Relaxed structures: Pm-3m PbTiO3(110) on P42/mnm SnO2(100)

2 cells of PbTiO3(110) on 3 of SnO2(100), with [1-10] along [01-1]; the film is strained by +4.7% and −0.1% in the plane and −1.4% along its normal. The learned potential PET-MAD placed the film on the substrate, for up to three pairs of terminations. DFT then relaxed up to 6 Å on each side of the interface, with the rest of the substrate held and the rest of the film rigid, and the same atoms of each slab alone.

The interface (90 O, 14 Pb, 24 Sn and 14 Ti atoms), relaxed in r2SCAN+rVV10:
142
Lattice="3.2048 4.7519 0 -6.4097 4.7519 0 0 0 51.84" pbc="T T F"
O -0.001 1.725 6.674
O -3.206 6.477 6.674
O -0.001 6.477 6.674
Sn -1.603 2.321 7.709
Sn -4.808 7.073 7.709
Sn -1.603 7.073 7.709
O -3.205 3.425 8.568
O 0 3.425 8.568
O -3.205 8.177 8.568
O -4.809 5.725 9.226
O -1.604 5.725 9.226
O 1.601 5.725 9.226
Sn -0.001 0.005 10.11
Sn -3.206 4.757 10.11
Sn -0.001 4.757 10.11
O -4.809 3.822 11.018
O -1.604 3.822 11.018
O 1.601 3.822 11.018
O 0 1.451 11.569
O -3.205 6.203 11.569
O 0 6.203 11.569
Sn -1.602 2.376 12.482
Sn 1.602 2.376 12.482
Sn -1.602 7.128 12.482
O -3.205 3.299 13.406
O 0 3.3 13.406
O -3.205 8.052 13.406
O -4.807 5.676 13.935
O -1.602 5.676 13.935
O 1.602 5.676 13.935
Sn 0 0 14.858
Sn -3.205 4.752 14.858
Sn 0 4.752 14.858
O -4.807 3.828 15.782
O -1.602 3.828 15.782
O 1.602 3.828 15.782
O 0 1.452 16.311
O -3.205 6.204 16.311
O 0 6.204 16.311
Sn -1.602 2.376 17.234
Sn 1.602 2.376 17.234
Sn -1.602 7.128 17.234
O -3.205 3.299 18.158
O 0 3.3 18.158
O -3.205 8.052 18.158
O -4.807 5.676 18.687
O -1.602 5.676 18.687
O 1.602 5.676 18.687
Sn 0 0 19.61
Sn -3.205 4.752 19.61
Sn 0 4.752 19.61
O -4.804 3.822 20.524
O -1.602 3.843 20.54
O 1.6 3.816 20.509
O -0.039 1.446 21.07
O -3.186 6.189 21.055
O 0.019 6.209 21.076
Sn -4.816 7.104 21.929
Sn -1.627 2.437 22.027
Sn -1.574 7.102 21.985
O -3.188 8.019 22.822
O 0.022 3.329 22.869
O -3.254 3.369 22.951
O -4.818 5.695 23.392
O -1.562 5.71 23.535
O 1.585 5.796 23.497
Sn -3.207 9.468 24.181
Sn 0.005 4.652 24.412
Sn -3.206 4.846 24.477
O 1.725 3.879 25.172
O -1.724 3.633 25.304
O -4.948 4.311 25.555
O -3.309 6.361 25.834
O -0.195 5.333 26.299
O 0.344 2.189 27.016
Pb -1.449 7.202 27.09
Ti -1.257 3.766 27.265
Ti -4.503 6.032 27.28
Pb 1.883 4.89 27.398
O -2.77 4.595 27.583
O -3.678 7.111 28.524
O -1.963 2.229 28.55
O -5.237 4.706 28.602
O -0.299 4.571 28.718
Pb -2.773 5.017 30.048
Ti 0.397 6.118 29.975
O -1.232 7.013 29.973
Ti -2.781 8.487 30.01
Pb 0.409 2.684 30.058
O 2.008 4.648 30.109
O -3.61 7.039 31.338
O -2.027 2.359 31.376
O -5.197 4.666 31.413
O -0.397 4.697 31.387
O 0.415 2.436 32.758
Ti -1.187 3.624 32.758
O -2.79 4.812 32.758
Pb 2.017 4.812 32.758
Ti -4.392 6 32.758
Pb -1.187 7.188 32.758
O -1.989 2.436 34.127
O -5.193 4.812 34.127
O -0.386 4.812 34.127
O -3.591 7.188 34.127
Pb 0.415 2.436 35.496
Pb -2.79 4.812 35.496
O 2.017 4.812 35.496
Ti 0.415 6 35.496
O -1.187 7.188 35.496
Ti -2.79 8.376 35.496
O -1.989 2.436 36.866
O -5.193 4.812 36.866
O -0.386 4.812 36.866
O -3.591 7.188 36.866
O 0.415 2.436 38.235
Ti -1.187 3.624 38.235
O -2.79 4.812 38.235
Pb 2.017 4.812 38.235
Ti -4.392 6 38.235
Pb -1.187 7.188 38.235
O -1.989 2.436 39.605
O -5.193 4.812 39.605
O -0.386 4.812 39.605
O -3.591 7.188 39.605
Pb 0.525 2.778 40.823
Pb -2.679 5.154 40.823
O 2.016 4.742 40.908
O -1.188 7.117 40.908
Ti 0.419 6.225 41.06
Ti -2.786 8.601 41.06
O -0.385 4.778 42.274
O -3.59 7.154 42.274
O -2.061 2.363 42.504
O -5.266 4.739 42.504
Ti -1.202 3.731 43.468
Ti -4.407 6.107 43.468
O 0.466 2.538 43.64
O -2.739 4.914 43.64
Pb 1.617 4.117 44.788
Pb -1.588 6.493 44.788
O -0.639 4.399 45.16
O -3.844 6.775 45.16

The strained slab of Pm-3m PbTiO3(110) alone (42 O, 14 Pb and 14 Ti atoms), relaxed in r2SCAN+rVV10:
70
Lattice="3.2048 4.7519 0 -6.4097 4.7519 0 0 0 33.6" pbc="T T F"
O -3.773 6.473 7.166
O -0.489 4.592 7.36
Pb -1.609 6.583 7.747
O 0.192 2.116 8.592
Ti -1.152 3.68 8.728
Pb 1.929 4.918 8.704
Ti -4.512 6.061 8.704
O -2.682 4.789 8.868
O -2.192 2.105 9.711
O -5.262 4.52 9.745
O -3.723 7.096 9.981
O -0.307 4.509 10.107
Ti -2.751 8.442 11.234
O 2.052 4.695 11.256
Pb -2.771 5.008 11.32
Ti 0.372 6.092 11.282
O -1.263 6.966 11.354
Pb 0.495 2.612 11.463
O -2 2.375 12.627
O -5.184 4.7 12.646
O -0.325 4.689 12.723
O -3.635 7.087 12.686
O 0.416 2.409 14.054
Ti -1.186 3.596 14.054
O -2.788 4.785 14.054
Pb 2.019 4.785 14.054
Ti -4.391 5.973 14.054
Pb -1.186 7.16 14.054
O -1.987 2.409 15.423
O -5.192 4.784 15.423
O -0.385 4.785 15.423
O -3.59 7.16 15.423
Pb 0.416 2.409 16.792
Pb -2.788 4.785 16.792
O 2.019 4.785 16.792
Ti 0.416 5.973 16.792
O -1.186 7.16 16.792
Ti -2.788 8.349 16.792
O -1.987 2.409 18.162
O -5.192 4.784 18.162
O -0.385 4.785 18.162
O -3.59 7.16 18.162
O 0.416 2.409 19.531
Ti -1.186 3.596 19.531
O -2.788 4.785 19.531
Pb 2.019 4.785 19.531
Ti -4.391 5.973 19.531
Pb -1.186 7.16 19.531
O -1.987 2.409 20.901
O -5.192 4.784 20.901
O -0.385 4.785 20.901
O -3.59 7.16 20.901
Pb 0.527 2.751 22.119
Pb -2.678 5.127 22.119
O 2.018 4.714 22.204
O -1.187 7.09 22.204
Ti 0.42 6.197 22.356
Ti -2.785 8.573 22.356
O -0.384 4.751 23.57
O -3.589 7.127 23.57
O -2.059 2.336 23.8
O -5.264 4.712 23.8
Ti -1.2 3.704 24.764
Ti -4.405 6.08 24.764
O 0.468 2.511 24.936
O -2.737 4.887 24.936
Pb 1.619 4.09 26.084
Pb -1.586 6.466 26.084
O -0.638 4.372 26.456
O -3.843 6.748 26.456
